Relaxed structures from a DFT study of Al on Si's site next to C on N's site in Si3N4 (P63/m); on the N site with 3 Si at a mean 1.73 Å

They can include metastable forms, forms that only their symmetry keeps from distorting, and reference structures, such as a clean host or a free molecule. Many lattices were held, and may come from another functional. Learned potentials proposed many of the starting structures, and made any amorphous part.

A supercell with the defect (1 Al, 1 C, 95 N and 71 Si atoms, charge +1, net moment 1 μB), relaxed in HSE06:
168
Lattice="0 -13.173 0 11.4082 -6.5865 0 -3.8027 6.5865 11.6245" pbc="T T T"
N 8.664 -15.378 0.715
Si 10.043 -14.331 0.719
Al 2.257 -14.185 0.717
N 5.22 -12.917 0.725
N 1.386 -11.175 0.712
N 8.967 -11.212 0.723
Si -0.211 -10.501 0.72
Si 7.393 -10.492 0.72
N 0.002 -8.79 0.729
N 7.612 -8.781 0.718
N 4.823 -8.727 0.728
Si 1.588 -8.122 0.725
Si 9.204 -8.114 0.719
Si 6.24 -7.738 0.722
N 1.362 -6.406 0.719
N 9.027 -6.388 0.722
N 5.184 -4.655 0.733
N 0.968 -2.252 0.721
Si 5.506 -14.599 0.806
Si 3.569 -4.045 0.812
C 3.933 -2.291 1.519
N 10.399 -17.591 2.182
Si 7.913 -15.873 2.185
N 6.402 -15.046 2.199
N 9.989 -13.392 2.178
N 2.357 -13.265 2.248
Si 5.169 -11.968 2.179
Si 9.787 -11.671 2.178
Si 2.207 -11.572 2.191
N 6.585 -10.981 2.179
N 3.806 -10.928 2.183
Si 4.021 -9.219 2.182
N 10.027 -8.568 2.182
N 2.427 -8.543 2.187
N 6.22 -6.797 2.184
Si 1.305 -5.511 2.195
Si 9.008 -5.449 2.179
Si 6.053 -5.084 2.18
N 2.764 -4.601 2.212
N -0.027 -4.426 2.197
N 7.629 -4.398 2.179
Si 0.186 -2.717 2.166
N 3.844 -2.24 3.057
Si 5.501 -14.638 3.586
Si 10.046 -14.325 3.639
N 5.199 -12.955 3.625
N 8.967 -11.213 3.633
Si -0.222 -10.493 3.645
Si 7.393 -10.493 3.634
N -0.001 -8.788 3.64
N 7.609 -8.783 3.639
N 4.82 -8.742 3.644
Si 9.198 -8.111 3.634
Si 6.234 -7.743 3.641
N 9.024 -6.386 3.636
N 5.201 -4.62 3.629
Si 3.591 -4.041 3.587
N 1.032 -2.207 3.62
Si 2.341 -1.099 3.575
N 8.673 -15.382 3.652
N 1.377 -11.149 3.654
Si 1.588 -8.132 3.652
N 1.358 -6.418 3.663
Si 5.184 -12.007 5.091
Si 2.216 -11.65 5.079
N 3.804 -10.977 5.085
N 6.582 -10.993 5.084
Si 4.014 -9.257 5.095
N 2.428 -8.563 5.105
N -1.409 -6.79 5.084
N 6.2 -6.795 5.093
Si 1.364 -5.439 5.086
Si 8.992 -5.439 5.091
Si -1.598 -5.067 5.083
Si 6.026 -5.078 5.095
N -0.003 -4.391 5.085
N 2.787 -4.396 5.058
N 7.608 -4.399 5.081
Si 0.208 -2.679 5.087
Si 7.828 -2.692 5.08
N -1.369 -1.968 5.085
N 6.214 -1.982 5.054
N 2.422 -0.231 5.06
N -1.02 2.173 5.098
N 3.805 -2.199 6.421
N 8.61 -15.344 6.529
N 5.214 -12.966 6.533
N 1.37 -11.227 6.535
N 8.978 -11.2 6.531
Si 7.395 -10.495 6.538
N 7.606 -8.78 6.538
Si 9.198 -8.105 6.541
Si -1.388 -7.743 6.53
Si 6.223 -7.745 6.547
N 1.426 -6.376 6.541
N 9.021 -6.379 6.547
N 5.18 -4.618 6.533
Si 3.601 -3.917 6.522
N 1.019 -2.178 6.535
Si 5.395 -1.512 6.521
Si 2.416 -1.163 6.524
Si -0.209 -10.503 6.551
N -0.003 -8.784 6.562
N 4.814 -8.759 6.551
Si 1.589 -8.106 6.555
Si 5.183 -12.014 7.99
N 3.797 -10.978 7.993
N 6.581 -10.991 7.987
Si 4 -9.261 8.001
N 2.408 -8.563 8.02
N -1.409 -6.793 7.97
N 6.19 -6.792 7.995
Si 1.386 -5.424 7.989
Si -1.592 -5.063 7.983
Si 6.014 -5.069 7.992
N 0.003 -4.389 7.989
N 2.785 -4.394 7.973
N 7.604 -4.391 7.984
Si 0.207 -2.672 7.993
Si 7.811 -2.676 7.985
N -1.375 -1.966 7.992
N 6.22 -1.975 7.97
N 2.407 -0.212 7.974
Si -2.418 1.16 7.999
Si 2.21 1.513 7.989
N -1.017 2.19 8.014
Si 7.392 -10.486 9.437
N 7.596 -8.77 9.446
Si -1.398 -7.721 9.433
Si 6.211 -7.739 9.447
N 1.427 -6.368 9.447
N -2.424 -4.571 9.42
N 5.171 -4.62 9.438
Si 3.595 -3.906 9.431
N 1.019 -2.159 9.439
N 3.804 -2.193 9.405
Si -2.215 -1.517 9.445
Si 5.393 -1.517 9.43
Si 2.427 -1.155 9.432
N 5.213 0.207 9.438
N 1.371 1.962 9.448
N -2.791 4.408 9.437
N 4.8 -8.755 9.455
Si 1.584 -8.09 9.477
N -2.379 0.213 9.451
Si -0.21 2.677 9.475
N -0.008 -8.774 9.559
N -1.382 -6.719 10.8
Si 5.19 -12.022 10.894
N 3.801 -10.981 10.903
N 6.59 -11.001 10.89
Si 4.013 -9.27 10.91
N 2.403 -8.555 10.95
N 6.183 -6.795 10.898
Si 1.378 -5.397 10.883
Si 6 -5.075 10.893
Si -1.58 -5.023 10.866
N 0.011 -4.354 10.896
N 2.785 -4.39 10.886
N 7.59 -4.409 10.879
Si 7.798 -2.696 10.885
Si 0.217 -2.645 10.898
N -1.374 -1.961 10.897
N 6.219 -1.979 10.881
N 2.411 -0.21 10.888
Si -2.441 1.149 10.907
Si 2.219 1.507 10.888
N -1.019 2.188 10.944
